Relaxed structures: amorphous Y78Zr22 oxide

A learned potential made each cell by melting and quenching, and DFT then relaxed it at 0 K.

A cell of the glass, with its volume free (O61Y30Zr8), relaxed in r2SCAN+rVV10:
99
Lattice="11.1887 0 0 0 11.1887 0 0 0 11.1887" pbc="T T T"
O 9.744 5.104 0.053
O 1.259 5.89 0.052
Y 8.599 9.662 0.148
O 4.131 7.056 0.205
Zr 7.216 2.082 0.328
Zr 10.805 1.545 0.621
Y 5.642 5.275 0.738
O 0.777 8.575 0.664
Zr 10.64 6.82 0.769
O 6.635 9.369 0.839
O 0.697 3.179 0.927
O 1.176 0.359 1.275
O 9.098 2.426 1.41
O 3.752 10.212 1.397
O 9.616 11.141 1.376
O 6.746 3.62 1.593
Y 2.771 8.06 1.566
O 9.514 8.349 1.712
O 3.417 2.006 1.896
Y 2.484 4.172 1.915
O 6.652 0.93 1.96
Y 11.059 9.844 2.449
Y 5.695 9.993 2.549
O 10.196 5.986 2.583
Y 8.683 4.259 2.663
O 4.549 4.735 2.672
Zr 2.708 0.214 2.828
O 2.009 6.51 2.934
Y 5.338 2.55 3.043
O 7.474 6.082 3.005
O 1.967 9.459 3.235
O 4.562 8.087 3.281
Y 8.391 0.813 3.452
O 7.663 9.785 3.746
O 4.52 0.302 3.814
Y 8.841 7.684 3.808
Y 5.589 6.262 3.947
O 10.502 0.472 4.05
O 1.77 3.785 4.045
O 7.501 2.966 4.1
Y 0.377 5.541 4.188
O 10.659 8.773 4.315
O 10.155 3.792 4.634
O 1.995 0.593 4.673
Y 2.774 7.83 4.703
Y 0.488 2.163 5.008
O 4.729 2.956 5.198
O 6.809 0.808 5.251
O 10.024 6.416 5.631
O 6.684 7.647 5.571
O 4.317 6.33 5.724
Y 0.291 10.131 5.747
Y 3.925 0.961 5.839
O 1.69 6.178 5.837
Y 6.743 9.885 5.758
Zr 6.684 2.654 6.052
O 6.821 4.807 6.222
O 2.287 9.334 6.197
Y 3.083 4.432 6.257
Y 9.036 4.679 6.39
O 2.31 2.393 6.611
O 11.111 0.877 6.904
O 4.978 10.456 6.977
O 8.411 2.613 7.137
Zr 5.891 6.442 7.105
O 8.301 10.341 7.186
Y 0.374 6.59 7.468
O 10.766 8.717 7.521
O 5.492 1.968 7.709
O 7.768 6.897 8.012
O 4.571 4.812 8.061
Y 3.395 9.264 8.067
Y 9.359 0.945 8.257
O 10.079 5.043 8.331
Zr 8.866 8.686 8.326
Y 1.444 1.55 8.383
O 1.671 4.836 8.394
O 4.749 7.508 8.473
O 1.878 7.739 8.822
Y 6.165 0.095 8.88
O 1.975 10.767 9.19
Zr 4.844 3.199 9.36
O 7.308 9.384 9.418
O 9.878 10.297 9.515
O 3.071 2.201 9.577
Y 3.12 6.056 9.597
Y 8.278 5.51 9.727
Y 0.524 9.194 9.736
O 10.899 2.014 9.767
O 4.552 10.167 9.768
O 7.983 0.97 10.007
O 6.732 3.826 10.141
Y 0.272 4.275 10.083
O 9.778 7.689 10.095
Y 5.677 8.307 10.449
O 5.419 1.489 10.572
Y 3.427 0.496 10.942
O 3.971 4.359 10.872
O 6.961 6.626 10.929

A cell of the glass, with its volume free (O61Y30Zr8), relaxed in r2SCAN+rVV10:
99
Lattice="11.2792 0 0 0 11.2792 0 0 0 11.2792" pbc="T T T"
O 2.451 1.694 0.127
Y 6.669 9.697 0.148
Y 1.089 0.041 0.233
O 10.48 1.163 0.245
Y 10.115 8.56 0.309
Y 9.617 3.228 0.398
O 2.799 9.672 0.469
O 8.757 10.275 0.627
Y 4.386 0.902 0.764
Y 4.675 4.343 1.019
Zr 3.61 7.908 0.957
Y 1.187 5.158 1.083
O 8.04 4.547 1.434
O 5.42 8.455 1.402
O 10.858 6.849 1.502
O 0.133 9.749 1.594
O 6.148 0.005 1.682
O 7.957 7.501 1.809
O 10.866 4.151 2.193
O 2.261 7.004 2.233
O 4.756 6.241 2.42
Y 9.576 0.016 2.458
O 5.081 2.711 2.607
O 2.737 4.227 2.626
O 8.984 2.174 2.678
O 0.209 1.16 2.838
Y 9.299 5.863 2.78
O 3.191 0.692 2.937
Zr 6.322 7.511 3.078
Y 0.511 8.214 3.149
Y 7.209 3.383 3.222
Y 5.761 0.104 3.701
Zr 10.713 2.813 3.719
Zr 3.245 2.531 3.767
O 6.95 5.517 3.863
Zr 3.294 5.839 3.881
O 5.377 9.258 3.908
O 10.626 10.066 4.056
O 7.989 10.923 4.121
O 10.1 7.325 4.32
Y 1.249 11.184 4.283
O 9.451 4.415 4.511
O 1.873 9.119 4.645
O 1.473 6.048 4.813
O 1.301 2.726 4.872
O 7.248 7.834 4.945
O 6.65 2.132 4.96
O 3.836 4.179 5.106
Y 9.011 9.153 5.17
O 3.927 1.384 5.429
O 10.042 1.705 5.427
O 4.022 7.051 5.447
Y 10.607 5.788 5.818
Y 8.099 0.926 6.012
Y 5.471 8.821 6.036
Y 7.223 5.88 6.104
Y 2.092 7.752 6.274
O 0.907 0.137 6.521
Y 5.265 2.943 6.595
Y 2.075 4.401 6.688
O 7.096 10.246 6.686
Zr 11.19 2.006 7.059
O 10.811 3.95 7.199
O 9.025 6.438 7.164
O 9.911 9.298 7.193
Y 2.949 0.616 7.271
O 0.884 6.176 7.393
O 6.251 7.363 7.47
O 4.285 10.07 7.534
O 6.333 4.568 7.627
O 7.06 1.81 7.726
O 1.783 2.499 7.803
O 3.615 4.632 8.134
O 1.654 8.845 8.067
Zr 0.185 10.183 8.144
O 10.163 0.831 8.335
O 4.463 1.768 8.29
Y 6.02 0.009 8.441
Y 8.142 8.287 8.422
Y 5.025 6.179 8.945
Y 10.427 5.413 8.983
O 1.837 11.205 9.232
O 7.755 10.322 9.432
Y 6.815 3.262 9.518
Y 3.264 9.538 9.518
Y 3.012 3.026 9.747
O 8.646 4.471 9.925
O 9.486 7.217 9.941
O 6.772 7.815 10.106
O 10.803 10.032 10.064
Zr 9.206 0.292 10.191
O 3.735 7.516 10.28
O 5.018 10.745 10.337
O 8.057 1.838 10.616
O 5.93 5.134 10.589
O 0.048 4.378 10.656
O 5.014 2.657 10.874
O 2.984 4.785 11.138
Y 7.752 6.161 11.113

A cell of the glass, with its volume free (O63Y30Zr9), relaxed in r2SCAN+rVV10:
102
Lattice="11.4089 0 0 0 11.4089 0 0 0 11.4089" pbc="T T T"
Y 7.496 10.199 0.135
Zr 6.655 2.226 0.181
Y 10.132 3.487 0.239
O 10.982 1.425 0.345
O 2.992 4.349 0.331
O 6.498 6.256 0.377
O 8.342 8.167 0.544
O 2.606 9.906 0.527
O 2.621 1.54 0.629
O 5.532 3.704 0.818
O 8.405 2.254 1.004
Y 1.391 5.658 1.024
O 5.479 9.411 1.133
Y 1.033 11.372 1.076
Y 10.402 8.146 1.187
O 5.276 1.144 1.456
O 10.605 5.719 1.49
O 10.567 10.245 1.634
Zr 3.532 8.558 1.737
Y 3.862 2.902 1.953
Y 6.731 7.373 2.123
O 1.626 7.647 2.107
O 7.843 10.87 2.205
Y 9.717 0.927 2.369
O 10.486 3.177 2.529
O 4.587 6.987 2.526
O 2.23 4.486 2.877
Y 5.723 10.951 2.914
O 0.57 0.801 3.062
O 3.568 10.037 3.089
Y 9.48 5.016 3.326
O 9.729 7.852 3.263
Y 0.929 2.866 3.641
O 7.463 6.018 3.692
O 2.996 1.805 3.963
O 5.096 3.777 3.966
Y 3.824 5.609 4.049
Y 0.432 7.556 4.079
Y 8.802 9.693 4.099
O 8.098 3.451 4.389
O 6.622 9.526 4.415
Y 2.027 11.136 4.399
O 9.243 0.382 4.503
O 0.354 9.649 4.637
O 5.696 0.864 4.701
O 10.812 5.721 4.879
O 2.272 6.727 5.015
Zr 6.823 4.792 5.2
Zr 4.341 2.414 5.373
Y 7.738 1.578 5.468
O 0.556 3.215 5.686
O 5.187 5.948 5.806
O 3.216 10.1 5.932
O 3.241 4.076 6.138
Y 5.358 10.367 6.096
O 0.964 0.215 6.308
Y 1.164 5.183 6.339
O 9.272 9.09 6.327
O 0.297 7.705 6.447
O 5.975 3.225 6.645
Y 2.735 8.127 6.645
Zr 11.313 9.798 6.624
Y 9.639 6.82 6.651
O 7.999 5.367 6.781
O 4.132 1.03 6.888
Y 11.046 1.856 7.032
O 8.957 2.35 6.984
O 6.876 0.036 7.334
O 4.871 8.505 7.35
Zr 4.408 5.141 7.559
O 10.89 5.198 7.8
O 2.77 6.249 7.863
O 10.282 11.16 7.875
Y 2.476 0.063 8.039
O 1.434 9.407 7.991
Y 8.358 10.096 8.207
Y 8.459 3.78 8.422
Y 5.576 1.681 8.504
O 0.982 1.654 8.777
O 9.519 7.446 8.832
O 5.665 6.295 9.036
O 4.077 3.894 9.115
Zr 4.978 8.307 9.294
O 3.749 9.936 9.424
O 3.688 1.248 9.542
O 9.89 2.499 9.532
Zr 10.865 5.974 9.626
O 6.86 8.939 9.616
O 6.833 3.081 9.715
Zr 10.628 0.626 9.881
Y 1.826 8.882 10.136
Y 2.302 2.875 10.186
Y 7.746 6.896 10.186
O 9.014 10.852 10.168
O 9.153 5.134 10.261
O 0.757 10.769 10.308
O 6.238 0.469 10.478
O 0.515 4.477 10.623
O 0.398 7.347 10.844
Y 4.766 5.286 10.903
O 3.673 7.486 10.864
Y 4.145 11.401 11.224

A cell of the glass, with its volume free (O61Y30Zr8), relaxed in r2SCAN+rVV10:
99
Lattice="11.1842 0 0 0 11.1842 0 0 0 11.1842" pbc="T T T"
Y 2.156 8.342 0.004
Y 4.633 10.816 0.136
O 3.346 1.548 0.247
Y 5.531 6.106 0.154
Y 9.179 7.56 0.274
O 2.877 5.88 0.456
O 8.93 0.486 0.583
O 5.413 3.944 0.613
O 7.554 6.237 0.618
O 0.229 10.031 0.87
Y 3.278 3.747 1.02
O 2.938 9.974 1.331
Y 1.648 0.63 1.416
Y 0.605 5.656 1.478
O 9.057 3.117 1.703
Y 7.139 1.589 1.887
O 5.192 7.343 1.855
O 8.666 8.835 2.038
Zr 9.879 10.542 2.082
O 9.847 6.295 2.173
O 5.612 11.083 2.222
O 1.836 7.457 2.317
O 1.171 3.613 2.449
Y 7.916 4.95 2.461
Y 6.508 8.913 2.485
O 11.066 0.846 2.704
O 3.681 4.814 2.828
Zr 3.667 6.834 2.966
O 8.26 0.176 3.201
O 6.878 3.172 3.344
Y 1.867 9.378 3.399
Y 10.42 2.705 3.504
O 2.514 0.326 3.715
O 7.243 6.98 3.808
O 3.954 8.771 3.816
O 10.781 9.326 3.761
Y 9.342 7.54 3.905
O 9.221 4.553 4.319
Y 4.61 10.91 4.285
Y 2.326 4.246 4.393
O 6.435 9.543 4.652
O 0.952 5.911 4.781
O 3.828 6.274 4.961
Zr 7.825 11.047 5.1
O 6.184 0.967 5.445
O 3.56 2.817 5.428
O 0.436 3.178 5.385
O 8.934 1.616 5.457
Y 7.464 3.249 5.462
Y 5.828 7.213 5.662
O 1.702 8.961 5.747
O 0.058 0.399 5.79
Y 2.059 1.301 5.782
Zr 10.535 5.141 5.882
O 8.94 9.582 5.904
Zr 11.003 9.694 5.881
O 9.882 7.099 6.055
O 6.403 5.108 6.213
Y 2.201 6.831 6.442
O 3.661 11.119 6.424
Y 4.674 3.888 6.94
O 9.187 3.983 7.029
Y 10.259 1.962 7.179
O 3.066 5.113 7.35
O 4.176 8.047 7.28
Y 5.449 0.685 7.562
O 6.537 2.735 7.598
O 0.442 5.335 7.554
O 7.041 7.418 7.619
Y 8.914 8.512 7.872
O 11.018 9.517 7.885
Y 2.724 9.647 7.874
O 1.212 1.492 7.95
Y 7.68 5.195 8.21
O 7.189 10.379 8.192
O 4.172 2.21 8.587
O 1.742 7.31 8.856
Y 5.649 8.62 8.882
O 4.511 10.473 9.023
O 9.448 1.023 9.097
O 9.319 6.647 9.146
O 5.509 5.171 9.158
Y 3.319 5.826 9.329
Zr 0.032 6.05 9.364
Zr 2.345 1.993 9.558
Y 11.065 10.718 9.831
Y 6.026 3.04 9.879
O 8.065 3.733 9.883
O 1.988 10.208 9.854
O 2.461 3.859 10.034
O 9.204 9.364 10.017
Zr 7.842 10.913 10.097
O 4.249 7.721 10.273
O 10.983 4.618 10.746
O 6.413 1.091 10.822
O 0.627 1.527 10.781
Y 9.766 2.73 10.836
O 6.54 9.5 10.953
O 0.186 7.252 11.095
